Relaxed structures from a DFT study of the etch step *In + *PH + HF(g) + NH3(g) → *In-F + *PH-H + NH3(g) (HF splitting its H-F bond over In and PH, with NH3 as the proton's relay) on InP(100)-(2×2), ending in P dimers with one H each

They can include metastable forms and reference structures, such as a clean host or a free molecule. Learned potentials proposed many of the starting structures, and made any amorphous part.

A slab (FH12In32NP40), relaxed in r2SCAN+rVV10 with the first 36 atoms held:
86
Lattice="11.7716 0 0 0 11.7716 0 0 0 30" pbc="T T F"
H 9.888 3.954 6
H 4.827 4.875 6
H 4.002 9.84 6
H 10.712 10.761 6
P 0.841 0.858 6.992
P 7.988 2.084 6.992
P 6.727 6.744 6.992
P 2.102 7.97 6.992
P 9.548 3.659 7.342
P 5.167 5.169 7.342
P 3.662 9.545 7.342
P 11.052 11.055 7.342
In 8.865 0.208 8.516
In 11.735 2.735 8.516
In 6.096 2.969 8.502
In 8.619 5.86 8.502
In 2.979 6.093 8.516
In 5.849 8.621 8.516
In 0.21 8.854 8.502
In 2.733 11.746 8.502
P 4.414 1.471 9.81
P 10.3 7.357 9.81
P 1.471 4.414 9.851
P 7.357 10.3 9.851
P 7.357 4.414 10.139
P 1.471 10.3 10.139
P 10.3 1.471 10.177
P 4.414 7.357 10.177
In 0 0 11.48
In 5.886 0 11.48
In 2.943 2.943 11.48
In 8.829 2.943 11.48
In 0 5.886 11.48
In 5.886 5.886 11.48
In 2.943 8.829 11.48
In 8.829 8.829 11.48
P 4.461 4.348 12.943
P 10.247 4.486 12.941
P 7.422 7.311 12.95
P 10.356 10.23 12.946
P 1.543 1.417 12.957
P 7.285 1.525 12.956
P 1.407 7.41 12.964
P 4.363 10.363 12.956
In 0.003 2.961 14.242
In 8.824 11.753 14.244
In 2.957 5.884 14.266
In 5.871 8.819 14.269
In 2.969 0.007 14.591
In 5.862 2.95 14.58
In 8.847 5.898 14.571
In 11.745 8.824 14.592
P 10.293 1.479 15.618
P 1.456 4.432 15.649
P 7.357 10.29 15.647
P 4.484 7.281 15.677
P 7.36 4.427 16.097
P 1.478 10.296 16.134
P 4.409 1.492 16.183
P 10.282 7.363 16.175
In 11.704 0.255 17.327
In 8.882 2.738 17.326
In 3.028 8.554 17.306
In 6.127 11.697 17.34
In 2.668 3.035 17.362
In 0.228 5.829 17.368
In 8.554 8.885 17.38
In 5.882 6.048 17.515
P 11.04 3.66 18.53
P 5.15 9.553 18.519
P 9.557 11.049 18.518
P 3.613 5.196 18.562
P 8.005 0.848 18.835
P 0.827 2.092 18.884
P 2.064 6.77 18.881
P 6.717 8.016 18.94
F 6.809 4.507 19.273
H 6.319 3.745 19.841
H 4.785 9.893 19.845
H 10.69 3.974 19.865
H 3.899 4.873 19.912
H 9.89 10.753 19.862
H 4.854 2.428 20.209
H 6.4 1.917 20.477
N 5.763 2.713 20.56
H 5.657 2.944 21.541

A slab (FH12In32NP40), relaxed in r2SCAN+rVV10 with the first 36 atoms held:
86
Lattice="11.7716 0 0 0 11.7716 0 0 0 30" pbc="T T F"
H 9.888 3.954 6
H 4.827 4.875 6
H 4.002 9.84 6
H 10.712 10.761 6
P 0.841 0.858 6.992
P 7.988 2.084 6.992
P 6.727 6.744 6.992
P 2.102 7.97 6.992
P 9.548 3.659 7.342
P 5.167 5.169 7.342
P 3.662 9.545 7.342
P 11.052 11.055 7.342
In 8.865 0.208 8.516
In 11.735 2.735 8.516
In 6.096 2.969 8.502
In 8.619 5.86 8.502
In 2.979 6.093 8.516
In 5.849 8.621 8.516
In 0.21 8.854 8.502
In 2.733 11.746 8.502
P 4.414 1.471 9.81
P 10.3 7.357 9.81
P 1.471 4.414 9.851
P 7.357 10.3 9.851
P 7.357 4.414 10.139
P 1.471 10.3 10.139
P 10.3 1.471 10.177
P 4.414 7.357 10.177
In 0 0 11.48
In 5.886 0 11.48
In 2.943 2.943 11.48
In 8.829 2.943 11.48
In 0 5.886 11.48
In 5.886 5.886 11.48
In 2.943 8.829 11.48
In 8.829 8.829 11.48
P 4.462 4.347 12.942
P 10.252 4.483 12.941
P 10.354 10.231 12.948
P 1.541 1.417 12.961
P 7.288 1.522 12.953
P 7.424 7.311 12.953
P 1.404 7.411 12.962
P 4.362 10.365 12.953
In 0.001 2.958 14.252
In 2.948 5.876 14.259
In 5.88 8.833 14.265
In 8.826 11.756 14.25
In 2.972 0.006 14.594
In 5.858 2.939 14.575
In 8.855 5.894 14.569
In 11.748 8.825 14.592
P 10.278 1.491 15.631
P 1.468 4.42 15.656
P 4.463 7.303 15.656
P 7.346 10.309 15.659
P 7.367 4.413 16.082
P 1.475 10.298 16.139
P 4.414 1.481 16.183
P 10.294 7.357 16.177
In 11.699 0.263 17.328
In 3.022 8.555 17.315
In 8.855 2.724 17.365
In 2.684 3.017 17.375
In 0.246 5.82 17.372
In 5.869 6.044 17.43
In 8.588 8.915 17.361
In 6.143 11.726 17.38
P 11.036 3.662 18.528
P 3.646 5.176 18.55
P 5.149 9.558 18.521
P 9.554 11.068 18.526
P 7.996 0.858 18.905
P 0.825 2.097 18.887
P 2.095 6.748 18.889
P 6.719 8.01 18.871
F 6.916 4.412 19.247
H 10.704 3.985 19.867
H 3.953 4.83 19.889
H 4.803 9.867 19.859
H 9.903 10.74 19.858
H 6.887 4.875 20.187
H 6.668 6.594 21.034
N 6.819 5.641 21.371
H 7.676 5.628 21.91
H 6.055 5.384 21.984

A slab (FH12In32NP40), relaxed in r2SCAN+rVV10 with the first 36 atoms held:
86
Lattice="11.7716 0 0 0 11.7716 0 0 0 30" pbc="T T F"
H 9.888 3.954 6
H 4.827 4.875 6
H 4.002 9.84 6
H 10.712 10.761 6
P 0.841 0.858 6.992
P 7.988 2.084 6.992
P 6.727 6.744 6.992
P 2.102 7.97 6.992
P 9.548 3.659 7.342
P 5.167 5.169 7.342
P 3.662 9.545 7.342
P 11.052 11.055 7.342
In 8.865 0.208 8.516
In 11.735 2.735 8.516
In 6.096 2.969 8.502
In 8.619 5.86 8.502
In 2.979 6.093 8.516
In 5.849 8.621 8.516
In 0.21 8.854 8.502
In 2.733 11.746 8.502
P 4.414 1.471 9.81
P 10.3 7.357 9.81
P 1.471 4.414 9.851
P 7.357 10.3 9.851
P 7.357 4.414 10.139
P 1.471 10.3 10.139
P 10.3 1.471 10.177
P 4.414 7.357 10.177
In 0 0 11.48
In 5.886 0 11.48
In 2.943 2.943 11.48
In 8.829 2.943 11.48
In 0 5.886 11.48
In 5.886 5.886 11.48
In 2.943 8.829 11.48
In 8.829 8.829 11.48
P 1.533 1.427 12.95
P 4.455 4.357 12.942
P 7.429 7.299 12.95
P 10.359 10.227 12.94
P 4.354 10.377 12.946
P 7.278 1.532 12.957
P 10.261 4.478 12.96
P 1.405 7.402 12.969
In 5.884 8.839 14.227
In 8.828 11.759 14.224
In 0.057 2.998 14.283
In 2.906 5.835 14.286
In 2.957 0.025 14.579
In 5.834 2.944 14.58
In 8.856 5.894 14.585
In 11.743 8.822 14.591
P 10.302 1.486 15.587
P 4.397 7.368 15.606
P 7.393 10.262 15.625
P 1.585 4.31 15.763
P 7.322 4.438 16.117
P 1.455 10.327 16.13
P 4.394 1.48 16.167
P 10.313 7.343 16.18
In 11.682 0.28 17.33
In 8.887 2.733 17.273
In 0.285 5.794 17.34
In 5.785 6.154 17.345
In 2.987 8.595 17.321
In 6.106 11.672 17.259
In 8.576 8.868 17.376
In 2.796 2.932 17.678
P 10.985 3.691 18.518
P 5.155 9.55 18.5
P 9.544 11.049 18.519
P 3.648 5.256 18.599
P 7.972 0.836 18.745
P 0.709 2.1 18.944
P 2.065 6.798 18.892
P 6.707 7.987 18.889
H 4.079 0.993 19.643
N 4.016 2.007 19.661
H 10.586 4.019 19.836
H 4.825 9.902 19.832
H 4.951 2.366 19.855
H 4.058 5.061 19.941
H 9.855 10.787 19.874
H 7.281 2.248 20.157
F 6.744 2.999 20.417
H 3.429 2.246 20.455

A slab (FH9In32P40), relaxed in r2SCAN+rVV10 with the first 36 atoms held:
82
Lattice="11.7716 0 0 0 11.7716 0 0 0 30" pbc="T T F"
H 9.888 3.954 6
H 4.827 4.875 6
H 4.002 9.84 6
H 10.712 10.761 6
P 0.841 0.858 6.992
P 7.988 2.084 6.992
P 6.727 6.744 6.992
P 2.102 7.97 6.992
P 9.548 3.659 7.342
P 5.166 5.169 7.342
P 3.662 9.545 7.342
P 11.052 11.055 7.342
In 8.865 0.208 8.516
In 11.735 2.735 8.516
In 6.096 2.969 8.502
In 8.619 5.86 8.502
In 2.979 6.094 8.516
In 5.849 8.621 8.516
In 0.21 8.854 8.502
In 2.733 11.746 8.502
P 4.414 1.472 9.81
P 10.3 7.357 9.81
P 1.472 4.414 9.851
P 7.357 10.3 9.851
P 7.357 4.414 10.14
P 1.472 10.3 10.14
P 10.3 1.472 10.177
P 4.414 7.357 10.177
In 0 0 11.48
In 5.886 0 11.48
In 2.943 2.943 11.48
In 8.829 2.943 11.48
In 0 5.886 11.48
In 5.886 5.886 11.48
In 2.943 8.829 11.48
In 8.829 8.829 11.48
P 10.276 4.468 12.948
P 10.348 10.236 12.941
P 4.369 10.352 12.947
P 1.529 1.45 12.966
P 7.301 1.511 12.95
P 4.472 4.34 12.96
P 7.391 7.317 12.962
P 1.39 7.422 12.952
In 2.924 5.873 14.23
In 0.049 3.012 14.324
In 5.843 8.817 14.311
In 8.825 11.745 14.265
In 2.969 0.011 14.547
In 8.854 5.89 14.531
In 5.879 2.908 14.582
In 11.732 8.838 14.59
P 10.328 1.467 15.624
P 4.316 7.341 15.704
P 7.353 10.277 15.671
P 1.493 4.517 15.76
P 4.454 1.413 16.148
P 7.43 4.361 16.078
P 10.246 7.357 16.116
P 1.473 10.344 16.08
In 5.837 6.014 17.219
In 11.756 0.274 17.348
In 2.817 3.027 17.302
In 8.95 2.671 17.366
In 0.179 5.925 17.44
In 2.914 8.64 17.41
In 8.557 8.847 17.376
In 6.156 11.663 17.404
F 4.381 4.488 17.818
P 9.587 11.022 18.523
P 11.116 3.673 18.553
P 5.146 9.473 18.554
P 8.032 0.817 18.902
P 0.948 2.15 18.867
P 6.659 7.854 18.85
P 1.333 7.513 19.029
H 3.915 6.534 19.76
H 10.778 3.948 19.9
H 4.844 9.764 19.906
H 9.929 10.699 19.858
P 2.626 5.988 20.015
H 2.564 6.556 21.317

A slab (FH9In32P40), relaxed in r2SCAN+rVV10 with the first 36 atoms held:
82
Lattice="11.7716 0 0 0 11.7716 0 0 0 30" pbc="T T F"
H 9.888 3.954 6
H 4.827 4.875 6
H 4.002 9.84 6
H 10.712 10.761 6
P 0.841 0.858 6.992
P 7.988 2.084 6.992
P 6.727 6.744 6.992
P 2.102 7.97 6.992
P 9.548 3.659 7.342
P 5.167 5.169 7.342
P 3.662 9.545 7.342
P 11.052 11.055 7.342
In 8.865 0.208 8.516
In 11.735 2.735 8.516
In 6.096 2.969 8.502
In 8.619 5.86 8.502
In 2.979 6.093 8.516
In 5.849 8.621 8.516
In 0.21 8.854 8.502
In 2.733 11.746 8.502
P 4.414 1.471 9.81
P 10.3 7.357 9.81
P 1.471 4.414 9.851
P 7.357 10.3 9.851
P 7.357 4.414 10.139
P 1.471 10.3 10.139
P 10.3 1.471 10.177
P 4.414 7.357 10.177
In 0 0 11.48
In 5.886 0 11.48
In 2.943 2.943 11.48
In 8.829 2.943 11.48
In 0 5.886 11.48
In 5.886 5.886 11.48
In 2.943 8.829 11.48
In 8.829 8.829 11.48
P 10.299 4.45 12.94
P 7.389 7.323 12.95
P 10.349 10.236 12.938
P 1.543 1.432 12.972
P 7.287 1.52 12.954
P 4.475 4.334 12.956
P 1.393 7.42 12.952
P 4.352 10.37 12.956
In 2.923 5.862 14.223
In 8.818 11.748 14.249
In 0.07 2.989 14.327
In 5.842 8.832 14.29
In 8.868 5.885 14.48
In 2.978 0.027 14.605
In 5.852 2.899 14.609
In 11.743 8.846 14.583
P 10.337 1.444 15.611
P 4.355 7.314 15.673
P 7.328 10.303 15.66
P 1.495 4.509 15.76
P 7.48 4.356 16.021
P 10.2 7.392 16.079
P 1.482 10.302 16.119
P 4.392 1.485 16.221
In 5.949 6.042 17.162
In 11.745 0.253 17.347
In 8.942 2.655 17.337
In 0.09 5.921 17.34
In 2.942 8.556 17.392
In 8.529 8.882 17.369
In 6.115 11.698 17.379
In 2.808 3.202 17.491
F 4.665 4.414 17.756
P 11.081 3.663 18.534
P 5.139 9.472 18.527
P 9.559 11.031 18.518
P 6.662 7.863 18.846
P 8.004 0.826 18.881
P 0.881 2.117 18.88
P 1.426 7.292 19.014
P 2.54 5.438 19.472
H 10.712 3.967 19.866
H 4.826 9.757 19.878
H 9.889 10.706 19.856
H 3.753 5.907 20.036
H 1.916 5.112 20.702
